Relaxed structures from a DFT study of these cases:
- a Si dangling bond (backed by three O) with added O near the interface of SiO2 on the polar faces of 4H-SiC
- a Si dangling bond (backed by three O) near the interface of SiO2 on the polar faces of 4H-SiC

They can include metastable forms and reference structures, such as a clean host or a free molecule. Learned potentials proposed many of the starting structures, and made any amorphous part.

A periodic cell (C91H7O64Si120, net moment 1 μB), relaxed in r2SCAN:
282
Lattice="11.0972 0 0 -0.4268 11.089 0 -0.8096 0.6209 25.9901" pbc="T T T"
C 4.065 4.635 0.496
C 4.937 1.634 0.632
C 3.174 7.628 0.616
C 7.963 1.044 0.723
C 1.888 2.384 0.749
C 0.974 5.304 0.718
C 6.159 6.865 0.691
C 8.275 9.033 0.682
C 2.32 10.562 0.747
C 10.853 0.113 0.752
C 10.015 3.054 0.775
C 7.035 3.892 0.769
C 9.185 6.07 0.805
C 0.184 8.291 0.792
C 5.308 9.818 0.769
Si 3.629 2.898 1.222
Si 2.757 5.855 1.159
Si 6.598 2.177 1.336
Si 5.74 5.131 1.285
Si 7.855 7.325 1.339
Si 4.88 8.087 1.322
Si 1.897 8.82 1.332
Si 7.035 10.324 1.26
Si 4.037 11.044 1.349
Si 1.461 0.662 1.369
Si 0.608 3.581 1.373
Si 8.74 4.32 1.381
Si -0.223 6.587 1.426
Si 9.983 9.501 1.363
Si 9.636 1.367 1.483
C 2.752 5.844 3.117
C 6.596 2.151 3.225
C 3.622 2.898 3.153
C 5.73 5.112 3.187
C 7.877 7.321 3.224
C 4.879 8.073 3.208
C 1.906 8.806 3.222
C 10 9.521 3.248
C 7.036 10.313 3.182
C 4.036 11.036 3.231
C 1.47 0.668 3.251
C 9.603 1.389 3.32
C 0.62 3.61 3.253
C 8.737 4.357 3.254
C -0.22 6.573 3.28
Si 3.186 1.178 3.848
Si 5.311 3.387 3.834
Si 2.342 4.126 3.812
Si 7.44 5.596 3.846
Si 4.45 6.342 3.815
Si 1.498 7.072 3.843
Si 6.593 8.572 3.828
Si 6.172 0.429 3.852
Si 0.212 1.896 3.912
Si 8.3 2.633 3.881
Si 10.447 4.844 3.884
Si 9.583 7.805 3.88
Si 3.607 9.307 3.856
Si 0.619 10.026 3.871
Si 8.727 10.751 3.889
C 6.17 0.417 5.747
C 5.314 3.38 5.737
C 2.344 4.125 5.727
C 7.443 5.596 5.739
C 4.454 6.343 5.722
C 1.494 7.073 5.742
C 6.59 8.565 5.73
C 3.185 1.172 5.753
C 0.202 1.897 5.788
C 8.298 2.631 5.764
C 10.444 4.849 5.764
C 9.585 7.807 5.764
C 3.608 9.303 5.753
C 0.622 10.029 5.768
C 8.725 10.754 5.772
Si 1.482 0.668 6.399
Si 9.58 1.395 6.382
Si 6.586 2.137 6.373
Si 3.614 2.892 6.381
Si 0.641 3.629 6.377
Si 8.728 4.361 6.368
Si 5.73 5.111 6.356
Si 2.763 5.843 6.378
Si -0.216 6.578 6.369
Si 7.865 7.328 6.359
Si 4.885 8.067 6.367
Si 1.908 8.798 6.386
Si 10.011 9.531 6.395
Si 7.016 10.277 6.391
Si 4.038 11.025 6.386
C 8.731 4.359 8.247
C 5.726 5.112 8.242
C -0.213 6.583 8.247
C 7.862 7.334 8.237
C 1.479 0.67 8.291
C 9.577 1.392 8.256
C 6.581 2.128 8.258
C 3.614 2.886 8.283
C 0.644 3.629 8.258
C 2.759 5.842 8.278
C 4.886 8.064 8.265
C 1.907 8.797 8.279
C 10.011 9.536 8.282
C 7.014 10.28 8.285
C 4.035 11.02 8.285
Si 6.992 3.86 8.837
Si 9.162 6.116 8.83
Si 7.874 0.918 8.915
Si 4.882 1.651 8.939
Si 1.909 2.401 8.924
Si 10.038 3.107 8.851
Si 4.033 4.609 8.918
Si 1.052 5.348 8.914
Si 6.164 6.832 8.89
Si 3.188 7.565 8.919
Si 0.197 8.302 8.905
Si 8.296 9.047 8.906
Si 5.308 9.783 8.924
Si 2.332 10.523 8.918
Si -0.664 11.266 8.91
C 10.048 3.095 10.713
C 6.983 3.851 10.689
C 9.159 6.121 10.68
C 7.877 0.923 10.827
C 1.906 2.409 10.831
C 4.036 4.609 10.828
C 1.049 5.344 10.827
C 6.165 6.83 10.789
C 3.191 7.565 10.827
C 0.192 8.297 10.798
C 8.294 9.047 10.805
C 5.308 9.781 10.832
C 2.328 10.523 10.809
C -0.669 11.273 10.804
C 4.879 1.648 10.871
Si 8.73 4.356 11.109
Si 1.472 0.674 11.415
Si 5.769 5.094 11.396
Si -0.262 6.563 11.409
Si 7.879 7.301 11.4
Si 1.897 8.798 11.428
Si 10.011 9.543 11.409
Si 7.018 10.281 11.449
Si 9.585 1.426 11.459
Si 6.605 2.166 11.45
Si 3.599 2.899 11.502
Si 0.6 3.621 11.46
Si 2.762 5.842 11.467
Si 4.899 8.055 11.474
Si 4.023 10.994 11.489
C 8.736 4.341 12.834
C 1.478 0.674 13.272
C 5.812 5.082 13.278
C -0.294 6.537 13.315
C 7.894 7.274 13.299
C 1.878 8.793 13.305
C 10.012 9.558 13.282
C 7.015 10.283 13.342
C 9.582 1.451 13.441
C 6.619 2.182 13.38
C 0.559 3.622 13.411
C 2.78 5.853 13.38
C 4.914 8.044 13.419
C 4.023 10.972 13.421
C 3.581 2.916 13.465
Si 7.632 5.439 13.811
Si 8.354 2.882 13.891
Si 10.192 4.793 13.862
Si 1.415 7.07 13.91
Si 9.585 7.818 13.877
Si 0.617 10.041 13.894
Si 8.725 10.778 13.95
Si 6.171 0.44 13.971
Si 3.165 1.143 13.969
Si 0.226 1.87 13.998
Si 5.345 3.415 13.961
Si 4.553 6.288 13.954
Si 6.65 8.528 13.975
Si 2.239 4.184 14.05
Si 3.555 9.199 14.056
C 8.716 4.41 15.159
H 1.245 7.149 15.354
O 9.503 7.957 15.51
O 0.678 10.205 15.541
O 6.081 0.527 15.6
O 2.971 1.019 15.603
O 5.513 3.616 15.593
O 4.792 6.128 15.588
O 6.951 8.583 15.609
O 8.718 10.524 15.583
O 0.441 1.653 15.659
O 1.967 4.434 15.668
O 3.338 8.881 15.671
Si 1.543 0.537 16.225
H 8.697 4.449 16.245
Si 8.443 9.018 16.159
Si 5.158 4.866 16.562
Si 6.186 1.062 17.107
H 10.426 1.734 17.061
Si 2.351 5.077 17.115
O 2.348 6.692 17.096
Si 3.05 8.168 17.118
O 7.495 1.992 17.264
O 3.838 4.54 17.431
O 4.915 1.907 17.654
O 6.227 5.165 17.739
O 8.667 8.976 17.731
O 4.495 8.01 17.807
O 1.248 11.485 17.822
O 10.035 1.516 17.919
O 5.86 10.724 17.939
O 2.067 9.055 18.052
O 1.476 4.486 18.342
Si 8.669 2.22 18.358
O 8.864 3.828 18.517
O 8.985 6.511 18.731
Si 1.483 10.291 18.921
Si 8.373 7.999 18.978
Si 4.533 2.262 19.19
Si 5.198 7.891 19.247
O 6.79 7.961 19.152
O 2.95 2.503 19.401
Si 5.859 5.077 19.359
Si 8.748 5.103 19.503
O 0.066 10.02 19.637
O 8.179 1.524 19.74
O 5.267 3.611 19.71
Si 1.854 3.653 19.697
O 4.923 6.352 19.782
O 5.074 0.937 19.977
O 4.676 9.128 20.146
O 2.533 10.608 20.128
O 0.489 2.977 20.248
O 7.264 5.164 20.152
O 9.032 8.633 20.295
Si 4.107 10.593 20.56
O 9.825 4.919 20.689
Si -1.004 9.729 20.813
O 2.403 4.642 20.887
Si 8.669 1.212 21.248
Si -0.531 3.631 21.337
O 9.271 11.044 21.284
O 9.479 2.526 21.753
O 1.054 6.717 21.755
O -0.23 9.056 22.072
O 4.567 10.705 22.112
O 7.346 0.967 22.167
Si 1.647 5.264 22.183
O 0.405 4.241 22.535
Si 0.194 7.663 22.75
Si 5.628 11.535 23.018
O 9.965 6.821 23.201
O 2.54 5.527 23.508
O 5.2 1.555 23.798
O 1.142 7.939 24.042
O 8.839 4.471 24.092
O 4.12 3.704 24.213
O 9.775 2.042 24.315
O 5.089 5.993 24.306
O 3.942 8.188 24.258
O 6.681 8.249 24.27
O 2.404 10.129 24.326
O 8.709 10.387 24.319
O 6.163 10.652 24.25
O 0.003 11.237 24.324
O 2.614 1.597 24.36
Si 9.596 5.89 24.463
Si 3.687 5.18 24.6
Si 4.076 2.205 24.734
Si 5.325 7.517 24.813
Si 2.448 8.571 24.756
Si 7.313 9.681 24.815
Si 1.502 11.325 24.894
Si 9.637 11.632 24.878
Si 8.802 3.131 25.036
O 7.446 2.147 25.312
O -0.088 5.674 25.277
O 8.551 6.771 25.348
H 0.996 3.015 25.644
H 6.258 4.501 25.664
H -0.644 8.862 25.687
H 4.468 10.451 25.666

A periodic cell (C91H7O64Si120, charge -1), relaxed in r2SCAN:
282
Lattice="11.0972 0 0 -0.4268 11.089 0 -0.8096 0.6209 25.9901" pbc="T T T"
C 4.066 4.63 0.502
C 4.936 1.63 0.637
C 3.175 7.622 0.616
C 7.965 1.038 0.725
C 1.89 2.379 0.748
C 0.974 5.298 0.714
C 6.162 6.86 0.688
C 8.28 9.024 0.688
C 2.321 10.557 0.746
C 10.855 0.108 0.75
C 10.017 3.047 0.774
C 7.037 3.886 0.766
C 9.187 6.064 0.803
C 0.187 8.286 0.791
C 5.307 9.812 0.771
Si 3.632 2.895 1.223
Si 2.758 5.849 1.156
Si 6.599 2.171 1.334
Si 5.742 5.127 1.281
Si 7.856 7.318 1.337
Si 4.881 8.081 1.318
Si 1.901 8.814 1.329
Si 7.038 10.317 1.255
Si 4.038 11.04 1.348
Si 1.463 0.658 1.365
Si 0.609 3.576 1.369
Si 8.742 4.314 1.376
Si -0.221 6.582 1.421
Si 9.986 9.496 1.361
Si 9.638 1.361 1.481
C 2.755 5.84 3.115
C 1.473 0.665 3.248
C 6.599 2.147 3.224
C 3.625 2.894 3.153
C 0.624 3.605 3.25
C 5.734 5.108 3.184
C 7.881 7.316 3.222
C 4.883 8.068 3.205
C 1.91 8.802 3.22
C 10.005 9.517 3.246
C 7.039 10.308 3.179
C 4.04 11.032 3.229
C 9.607 1.384 3.318
C 8.741 4.353 3.251
C -0.216 6.568 3.277
Si 6.176 0.425 3.849
Si 3.19 1.175 3.846
Si 5.315 3.383 3.832
Si 2.346 4.122 3.81
Si 7.443 5.591 3.843
Si 4.454 6.337 3.812
Si 1.502 7.068 3.84
Si 6.596 8.567 3.825
Si 0.215 1.892 3.909
Si 8.303 2.629 3.878
Si 10.451 4.84 3.88
Si 9.587 7.801 3.876
Si 3.612 9.303 3.853
Si 0.624 10.023 3.868
Si 8.731 10.747 3.886
C 6.176 0.414 5.743
C 3.19 1.169 5.75
C 5.319 3.377 5.734
C 2.349 4.122 5.724
C 7.448 5.592 5.736
C 4.46 6.34 5.718
C 1.499 7.07 5.737
C 6.596 8.562 5.726
C 3.613 9.301 5.749
C 0.207 1.894 5.784
C 8.303 2.628 5.759
C 10.449 4.846 5.759
C 9.591 7.804 5.759
C 0.627 10.026 5.764
C 8.73 10.751 5.768
Si 1.488 0.666 6.396
Si 9.585 1.392 6.379
Si 6.592 2.134 6.371
Si 3.619 2.89 6.379
Si 0.646 3.626 6.374
Si 8.734 4.358 6.365
Si 5.736 5.108 6.354
Si 2.769 5.841 6.375
Si -0.21 6.575 6.364
Si 7.871 7.324 6.356
Si 4.89 8.064 6.364
Si 1.914 8.795 6.382
Si 10.016 9.529 6.391
Si 7.021 10.274 6.388
Si 4.043 11.023 6.383
C 9.584 1.39 8.25
C 8.738 4.356 8.241
C 5.733 5.11 8.237
C -0.206 6.58 8.239
C 7.869 7.331 8.23
C 1.486 0.669 8.284
C 6.588 2.125 8.253
C 3.62 2.885 8.278
C 0.651 3.627 8.252
C 2.766 5.84 8.272
C 4.893 8.063 8.258
C 1.914 8.796 8.272
C 10.018 9.534 8.274
C 7.021 10.278 8.278
C 4.042 11.02 8.279
Si 10.046 3.105 8.849
Si 7 3.856 8.835
Si 9.169 6.112 8.825
Si 7.882 0.916 8.913
Si 4.889 1.651 8.938
Si 1.918 2.401 8.924
Si 4.04 4.607 8.917
Si 1.06 5.345 8.91
Si 6.171 6.83 8.886
Si 3.196 7.564 8.915
Si 0.204 8.299 8.898
Si 8.303 9.045 8.902
Si 5.316 9.783 8.92
Si 2.339 10.522 8.913
Si -0.657 11.265 8.906
C 10.059 3.093 10.708
C 6.993 3.846 10.683
C 9.169 6.118 10.672
C 7.886 0.92 10.821
C 1.916 2.41 10.828
C 4.044 4.609 10.822
C 1.059 5.342 10.817
C 6.173 6.83 10.78
C 3.2 7.567 10.819
C 0.2 8.294 10.785
C 8.302 9.044 10.794
C 5.317 9.783 10.823
C 2.335 10.524 10.798
C -0.66 11.274 10.795
C 4.886 1.651 10.866
Si 8.739 4.353 11.107
Si 1.481 0.675 11.412
Si 5.779 5.092 11.391
Si -0.25 6.56 11.403
Si 7.888 7.298 11.393
Si 1.902 8.798 11.42
Si 10.021 9.542 11.399
Si 7.027 10.278 11.447
Si 9.594 1.425 11.457
Si 6.614 2.161 11.455
Si 3.608 2.904 11.512
Si 0.611 3.621 11.461
Si 2.771 5.843 11.464
Si 4.909 8.059 11.471
Si 4.029 10.998 11.483
C 8.748 4.337 12.829
C 1.485 0.678 13.265
C 5.825 5.079 13.26
C -0.277 6.533 13.301
C 7.908 7.269 13.286
C 1.882 8.797 13.287
C 10.024 9.558 13.264
C 7.028 10.278 13.332
C 9.593 1.45 13.432
C 6.631 2.169 13.378
C 0.57 3.624 13.406
C 2.79 5.86 13.366
C 4.927 8.052 13.41
C 4.026 10.98 13.399
C 3.591 2.926 13.477
Si 7.642 5.434 13.806
Si 8.362 2.878 13.891
Si 10.203 4.791 13.861
Si 4.567 6.291 13.939
Si 1.429 7.076 13.909
Si 9.604 7.814 13.853
Si 0.625 10.046 13.889
Si 8.737 10.775 13.938
Si 6.174 0.425 13.979
Si 3.173 1.148 13.97
Si 0.235 1.874 13.999
Si 5.369 3.412 13.972
Si 6.671 8.524 13.976
Si 3.559 9.213 14.038
Si 2.241 4.205 14.07
C 8.727 4.407 15.154
H 1.262 7.164 15.354
O 9.551 7.948 15.48
O 0.669 10.216 15.532
O 6.051 0.425 15.59
O 2.965 1.019 15.597
O 5.608 3.622 15.579
O 4.822 6.141 15.551
O 7.008 8.565 15.602
O 3.3 8.941 15.637
O 8.749 10.518 15.567
O 0.443 1.663 15.655
O 1.917 4.519 15.662
Si 8.504 9.008 16.148
Si 1.539 0.543 16.231
H 8.699 4.448 16.24
Si 5.227 4.889 16.54
H 10.406 1.788 17.129
Si 2.436 5.123 17.11
O 2.511 6.737 17.07
Si 3.116 8.24 17.12
Si 6.229 0.741 17.162
O 7.45 1.79 17.288
O 3.869 4.422 17.269
O 6.276 5.285 17.666
O 4.601 8.265 17.701
O 8.801 8.951 17.706
O 4.887 1.416 17.776
O 1.231 11.495 17.826
O 6.149 10.414 17.875
O 9.997 1.527 17.964
O 2.108 9.094 18.064
Si 8.583 2.166 18.38
O 1.545 4.61 18.356
O 8.711 3.777 18.511
Si 5.609 9.072 18.641
O 8.949 6.467 18.682
Si 8.413 7.972 18.939
Si 1.501 10.316 18.939
O 6.818 8.102 19.058
Si 4.588 2.251 19.156
O 3.01 2.606 19.292
Si 5.749 5.137 19.302
O 5.548 3.487 19.36
Si 8.625 5.078 19.483
O 0.082 10.017 19.644
Si 1.917 3.721 19.677
O 4.565 6.03 19.691
O 8.137 1.444 19.765
O 4.867 9.59 19.961
O 7.176 5.262 20.135
O 0.525 3.03 20.18
O 2.514 10.676 20.168
O 4.97 1.194 20.325
O 9.094 8.558 20.274
O 9.743 4.866 20.641
Si 4.07 10.785 20.659
Si -0.992 9.69 20.803
O 2.425 4.592 20.96
Si 8.668 1.164 21.255
Si -0.536 3.62 21.267
O 9.246 10.975 21.289
O 9.531 2.461 21.712
O 1.054 6.701 21.764
O -0.215 9.048 22.08
O 7.363 0.925 22.214
Si 1.631 5.241 22.194
O 4.522 10.664 22.221
O 0.354 4.243 22.504
Si 0.197 7.65 22.747
Si 5.626 11.52 23.05
O 9.961 6.821 23.203
O 2.483 5.503 23.557
O 5.229 1.563 23.834
O 8.824 4.468 24.098
O 1.133 7.928 24.053
O 4.115 3.701 24.222
O 9.772 2.036 24.312
O 5.073 5.987 24.312
O 3.94 8.187 24.264
O 6.683 8.242 24.273
O 2.396 10.119 24.33
O 8.714 10.375 24.327
O 6.163 10.652 24.3
O 0.004 11.238 24.326
O 2.623 1.587 24.362
Si 9.593 5.882 24.454
Si 3.671 5.174 24.599
Si 4.081 2.204 24.737
Si 5.322 7.51 24.803
Si 2.443 8.56 24.752
Si 7.318 9.669 24.821
Si 1.504 11.32 24.891
Si 9.636 11.627 24.872
Si 8.801 3.125 25.032
O 7.451 2.141 25.318
O -0.096 5.657 25.278
O 8.556 6.77 25.348
H 1.001 3.013 25.642
H 6.256 4.496 25.661
H -0.64 8.858 25.685
H 4.467 10.444 25.668

A periodic cell (C91H7O64Si120, net moment 1 μB), relaxed in HSE06:
282
Lattice="11.0972 0 0 -0.4268 11.089 0 -0.8096 0.6209 25.9901" pbc="T T T"
C 4.058 4.633 0.512
C 3.166 7.624 0.636
C 7.963 1.047 0.742
C 4.935 1.632 0.658
C 0.968 5.299 0.733
C 6.154 6.863 0.712
C 8.272 9.031 0.711
C 10.85 0.113 0.779
C 1.887 2.38 0.772
C 10.014 3.051 0.803
C 7.032 3.89 0.789
C 9.184 6.067 0.814
C 0.181 8.289 0.815
C 5.305 9.817 0.79
C 2.317 10.56 0.771
Si 3.627 2.897 1.243
Si 2.751 5.851 1.18
Si 5.735 5.129 1.301
Si 4.874 8.085 1.34
Si 7.033 10.327 1.281
Si 1.459 0.661 1.392
Si 6.597 2.175 1.362
Si 0.607 3.578 1.397
Si 8.736 4.319 1.4
Si -0.227 6.584 1.446
Si 7.852 7.321 1.356
Si 1.894 8.818 1.353
Si 9.98 9.499 1.387
Si 4.034 11.042 1.371
Si 9.633 1.365 1.51
C 2.75 5.842 3.13
C 6.594 2.151 3.245
C 3.62 2.897 3.169
C 5.727 5.111 3.201
C 7.875 7.319 3.238
C 4.876 8.072 3.222
C 1.905 8.804 3.239
C 7.034 10.312 3.198
C 4.035 11.035 3.248
C 1.468 0.667 3.269
C 9.602 1.387 3.342
C 0.619 3.608 3.272
C 8.735 4.357 3.271
C -0.222 6.571 3.297
C 9.999 9.52 3.266
Si 5.309 3.387 3.848
Si 2.342 4.125 3.826
Si 4.447 6.34 3.827
Si 6.591 8.571 3.838
Si 6.171 0.428 3.867
Si 3.185 1.178 3.862
Si 0.211 1.894 3.928
Si 8.298 2.632 3.896
Si 10.445 4.843 3.897
Si 7.436 5.594 3.858
Si 1.497 7.071 3.856
Si 9.581 7.803 3.893
Si 3.606 9.306 3.87
Si 0.618 10.025 3.885
Si 8.725 10.749 3.905
C 5.312 3.38 5.746
C 2.344 4.125 5.736
C 7.441 5.595 5.748
C 4.453 6.343 5.729
C 1.494 7.072 5.749
C 6.589 8.565 5.737
C 6.17 0.416 5.757
C 3.184 1.172 5.762
C 0.201 1.896 5.799
C 8.296 2.631 5.774
C 10.443 4.848 5.773
C 9.584 7.806 5.773
C 3.607 9.303 5.762
C 0.621 10.028 5.778
C 8.723 10.753 5.783
Si 1.482 0.667 6.405
Si 9.579 1.394 6.387
Si 6.585 2.137 6.379
Si 3.613 2.892 6.388
Si 0.641 3.628 6.382
Si 8.727 4.361 6.374
Si 5.729 5.111 6.361
Si 2.763 5.843 6.384
Si -0.216 6.577 6.372
Si 7.864 7.327 6.363
Si 4.884 8.066 6.371
Si 1.908 8.797 6.391
Si 10.01 9.53 6.401
Si 7.014 10.277 6.397
Si 4.037 11.025 6.392
C 8.731 4.358 8.25
C 5.726 5.113 8.243
C -0.211 6.582 8.246
C 7.861 7.334 8.237
C 1.48 0.67 8.293
C 9.577 1.391 8.257
C 6.581 2.126 8.26
C 3.614 2.886 8.286
C 0.646 3.629 8.258
C 2.76 5.842 8.28
C 4.887 8.065 8.265
C 1.908 8.797 8.28
C 10.011 9.536 8.283
C 7.014 10.28 8.287
C 4.035 11.021 8.287
Si 10.041 3.106 8.848
Si 6.991 3.858 8.834
Si 9.163 6.116 8.823
Si 7.874 0.918 8.915
Si 4.882 1.652 8.941
Si 1.911 2.402 8.925
Si 4.034 4.609 8.918
Si 1.053 5.347 8.911
Si 6.164 6.832 8.888
Si 3.189 7.566 8.916
Si 0.198 8.301 8.9
Si 8.296 9.047 8.903
Si 5.308 9.784 8.922
Si 2.332 10.523 8.916
Si -0.664 11.267 8.908
C 10.053 3.093 10.706
C 6.982 3.848 10.683
C 9.162 6.122 10.67
C 7.878 0.923 10.823
C 1.909 2.41 10.829
C 4.038 4.609 10.822
C 1.052 5.343 10.818
C 6.165 6.831 10.783
C 3.193 7.568 10.819
C 0.194 8.295 10.788
C 8.294 9.046 10.796
C 5.309 9.784 10.825
C 2.328 10.525 10.802
C -0.668 11.275 10.797
C 4.88 1.651 10.868
Si 8.732 4.355 11.088
Si 1.472 0.676 11.406
Si 6.606 2.164 11.448
Si 5.771 5.093 11.386
Si -0.258 6.561 11.395
Si 7.882 7.299 11.385
Si 1.897 8.799 11.415
Si 10.013 9.543 11.392
Si 7.019 10.281 11.439
Si 9.587 1.426 11.451
Si 3.601 2.902 11.501
Si 0.603 3.621 11.454
Si 2.765 5.844 11.453
Si 4.901 8.06 11.463
Si 4.022 10.998 11.48
C 8.739 4.338 12.811
C 1.476 0.677 13.262
C 5.818 5.081 13.265
C -0.285 6.531 13.294
C 7.9 7.268 13.28
C 1.877 8.795 13.287
C 10.015 9.557 13.26
C 7.019 10.28 13.327
C 9.583 1.452 13.426
C 6.622 2.177 13.377
C 0.562 3.624 13.404
C 2.784 5.859 13.357
C 4.918 8.054 13.405
C 4.02 10.979 13.403
C 3.582 2.923 13.464
Si 10.193 4.791 13.839
Si 7.639 5.435 13.787
Si 9.596 7.813 13.841
Si 8.356 2.881 13.869
Si 4.555 6.296 13.921
Si 1.42 7.072 13.892
Si 0.617 10.045 13.878
Si 8.729 10.775 13.924
Si 6.169 0.431 13.966
Si 3.161 1.147 13.961
Si 0.224 1.872 13.989
Si 5.352 3.414 13.957
Si 2.241 4.198 14.039
Si 6.664 8.526 13.957
Si 3.553 9.213 14.03
C 8.72 4.406 15.126
H 1.259 7.147 15.339
O 4.796 6.154 15.55
O 9.539 7.944 15.471
O 0.667 10.21 15.522
O 6.062 0.457 15.584
O 2.951 1.023 15.59
O 0.427 1.653 15.649
O 5.534 3.627 15.585
O 1.964 4.492 15.65
O 6.993 8.562 15.587
O 3.312 8.936 15.643
O 8.736 10.513 15.554
Si 8.488 9.004 16.119
Si 1.527 0.537 16.213
H 8.704 4.445 16.211
Si 5.172 4.901 16.514
Si 6.223 0.769 17.145
H 10.405 1.761 17.078
Si 2.39 5.129 17.087
O 2.457 6.742 17.08
Si 3.072 8.244 17.106
O 7.459 1.79 17.321
O 3.859 4.525 17.367
O 4.901 1.502 17.745
O 6.241 5.266 17.669
O 8.748 8.951 17.687
O 4.535 8.221 17.771
O 1.22 11.481 17.812
O 10.026 1.55 17.94
O 6.068 10.43 17.869
O 2.066 9.083 18.057
O 1.495 4.593 18.322
Si 8.619 2.162 18.379
O 8.725 3.785 18.503
Si 5.572 9.086 18.633
O 8.944 6.488 18.704
Si 8.381 7.995 18.929
Si 1.47 10.308 18.931
O 6.768 8.072 19.026
Si 4.516 2.225 19.145
O 2.951 2.589 19.259
Si 5.883 5.029 19.258
O 5.396 3.523 19.473
Si 8.705 5.079 19.476
Si 1.862 3.708 19.643
O 0.061 10.015 19.652
O 8.18 1.471 19.775
O 4.698 6.029 19.825
O 4.868 9.571 19.986
O 7.226 5.223 20.119
O 0.504 3.01 20.18
O 2.505 10.648 20.151
O 4.936 1.17 20.281
O 9.032 8.602 20.26
O 9.78 4.86 20.65
Si 4.05 10.767 20.666
Si 10.085 9.689 20.814
O 2.424 4.634 20.875
Si 8.672 1.168 21.278
Si -0.522 3.602 21.296
O 9.248 10.982 21.308
O 9.531 2.466 21.74
O 1.055 6.69 21.762
O -0.245 9.006 22.065
O 7.343 0.936 22.195
Si 1.658 5.239 22.173
O 4.512 10.688 22.217
O 0.411 4.215 22.488
Si 0.198 7.629 22.761
Si 5.622 11.529 23.061
O 9.976 6.788 23.222
O 2.534 5.488 23.509
O 5.226 1.568 23.843
O 1.149 7.92 24.044
O 8.834 4.461 24.129
O 4.123 3.7 24.244
O 9.757 2.033 24.339
O 5.074 5.996 24.327
O 3.934 8.188 24.287
O 6.675 8.248 24.304
O 6.168 10.652 24.29
O 2.629 1.583 24.384
O 2.378 10.118 24.35
O 8.711 10.379 24.358
O -0.001 11.253 24.353
Si 9.594 5.877 24.492
Si 3.68 5.173 24.614
Si 4.083 2.203 24.763
Si 5.316 7.516 24.835
Si 2.438 8.564 24.776
Si 7.313 9.676 24.847
Si 1.499 11.325 24.92
Si 9.632 11.631 24.908
Si 8.797 3.122 25.07
O -0.097 5.668 25.312
O 7.447 2.144 25.357
O 8.556 6.764 25.373
H 0.994 3.01 25.668
H 6.252 4.498 25.685
H -0.648 8.864 25.711
H 4.465 10.449 25.688
